Relaxed surfaces of Mn4NiPt3 (I4/mmm)

Miller indices refer to the conventional cell with roughly a = 5.6 Å, c = 7.2 Å. A slab's termination, or an adsorbate's site, needn't be the most stable one. Unless it was free, the lattice is the bulk crystal's, which may come from another functional.

A (101) slab (12 Mn, 3 Ni and 9 Pt atoms), relaxed in r2SCAN with the first 8 atoms held:
24
Lattice="5.3621 0 0 2.4776 4.7554 0 0 0 25.3345" pbc="T T F"
Pt 1.849 1.122 11.562
Mn 4.53 1.122 11.562
Mn 3.088 3.499 11.562
Ni 5.769 3.499 11.562
Pt 3.291 1.996 13.773
Mn 5.972 1.996 13.773
Mn 4.53 4.374 13.773
Pt 7.211 4.374 13.773
Mn 5.522 1.723 7.07
Mn 4.079 4.101 7.07
Pt 6.732 4.083 7.173
Ni 2.827 1.715 7.294
Mn 3.1 0.244 9.337
Pt 0.433 0.263 9.339
Mn 1.649 2.637 9.337
Pt 4.342 2.634 9.359
Ni 0.797 0.483 15.965
Mn 3.493 0.484 16.007
Mn 2.043 2.874 16.007
Pt 4.715 2.86 15.987
Pt 2.292 1.39 18.13
Mn 4.992 1.385 18.237
Mn 3.535 3.788 18.237
Pt 6.248 3.79 18.164

A (110) slab (12 Mn, 3 Ni and 9 Pt atoms), relaxed in r2SCAN with the first 8 atoms held:
24
Lattice="5.3621 0 0 -0.4068 5.3467 0 0 0 24.112" pbc="T T F"
Ni 0 0 11.073
Mn 2.681 0 11.073
Mn -0.203 2.673 11.073
Pt 2.478 2.673 11.073
Mn 1.239 1.337 13.039
Pt 3.92 1.337 13.039
Pt 1.035 4.01 13.039
Mn 3.716 4.01 13.039
Mn 2.681 0 7.067
Mn -0.203 2.673 7.067
Pt 0 0 7.169
Ni 2.478 2.673 7.424
Mn 1.21 1.305 9.11
Pt 3.912 1.344 9.093
Pt 1.043 4.003 9.093
Mn 3.745 4.041 9.11
Pt 0 0 15.031
Mn 2.681 0 15.01
Mn -0.203 2.673 15.01
Ni 2.478 2.673 14.985
Pt 3.84 1.411 16.857
Pt 1.116 3.936 16.857
Mn 1.215 1.311 17.074
Mn 3.741 4.036 17.074

A (213) slab (28 Mn, 7 Ni and 21 Pt atoms, net moment 1.4 μB), relaxed in r2SCAN with the first 24 atoms held:
56
Lattice="5.3621 0 0 -2.4776 12.0975 0 0 0 27.3162" pbc="T T F"
Mn 0.61 5.608 11.485
Ni 3.291 5.608 11.485
Pt -0.629 11.657 11.485
Mn 2.053 11.657 11.485
Mn 0.61 1.772 12.354
Pt 3.291 1.772 12.354
Pt -0.629 7.821 12.354
Mn 2.053 7.821 12.354
Pt -0.629 3.985 13.224
Mn 2.053 3.985 13.224
Mn -1.867 10.034 13.224
Ni 0.814 10.034 13.224
Mn 2.053 0.15 14.093
Pt 4.734 0.15 14.093
Pt 0.814 6.199 14.093
Mn 3.495 6.199 14.093
Ni 0.814 2.363 14.962
Mn 3.495 2.363 14.962
Mn -0.425 8.412 14.962
Pt 2.256 8.412 14.962
Mn -0.425 4.576 15.831
Pt 2.256 4.576 15.831
Pt -1.664 10.625 15.831
Mn 1.017 10.625 15.831
Mn 0.093 0.654 7.24
Pt 2.735 0.66 7.31
Mn 1.58 2.881 7.981
Pt 4.291 2.843 8.083
Mn -0.869 11.009 8.842
Pt 0.329 5.061 8.936
Mn 3.051 5.081 8.857
Pt 1.845 11.112 8.93
Mn 3.097 1.188 9.748
Mn -0.868 7.263 9.693
Ni 0.456 1.189 9.771
Pt 1.829 7.206 9.816
Pt 1.868 3.397 10.617
Mn 4.535 3.42 10.61
Mn 0.601 9.442 10.617
Pt 3.27 9.431 10.581
Pt 2.242 0.742 16.688
Mn 4.932 0.739 16.696
Mn 1.073 6.812 16.743
Ni 3.767 6.806 16.707
Mn 0.963 2.943 17.506
Pt -0.145 8.983 17.528
Pt 3.616 2.966 17.599
Mn 2.527 8.917 17.647
Ni 1.314 11.2 18.266
Pt -0.138 5.19 18.377
Mn 2.559 5.332 18.461
Mn -1.395 11.13 18.481
Pt -0.112 1.24 19.227
Mn 2.566 1.191 19.345
Ni 1.436 3.434 19.757
Mn 4.147 3.485 20.079

A (112) slab (16 Mn, 4 Ni and 12 Pt atoms, net moment 1.6 μB), relaxed in r2SCAN:
32
Lattice="5.3621 0 0 0 7.8656 0 0 0 24.9734" pbc="T T F"
Mn 1.531 1.899 7.216
Pt 4.247 1.896 7.346
Mn 3.066 4.004 8.435
Mn 3.053 7.773 8.418
Pt 0.375 3.945 8.513
Ni 0.393 0.048 8.644
Pt 1.907 1.984 9.834
Mn 4.556 1.991 9.839
Pt 1.81 5.913 9.764
Mn 4.509 5.909 9.762
Mn 0.615 3.942 11.143
Ni 3.297 3.952 11.147
Pt 3.301 7.863 11.143
Mn 0.621 0.009 11.178
Mn 2.055 1.968 12.519
Pt 4.733 1.968 12.506
Mn 2.05 5.9 12.455
Pt 4.734 5.901 12.468
Ni 0.808 0.019 13.826
Mn 3.49 0.009 13.83
Pt 0.804 3.93 13.83
Mn 3.484 3.942 13.795
Pt 2.198 5.917 15.14
Mn 4.912 5.924 15.134
Pt 2.295 1.98 15.21
Mn 4.959 1.976 15.211
Ni 3.712 3.981 16.329
Pt 3.73 0.012 16.461
Mn 1.039 0.071 16.538
Mn 1.052 3.84 16.555
Pt 5.22 5.829 17.627
Mn 2.574 5.831 17.757
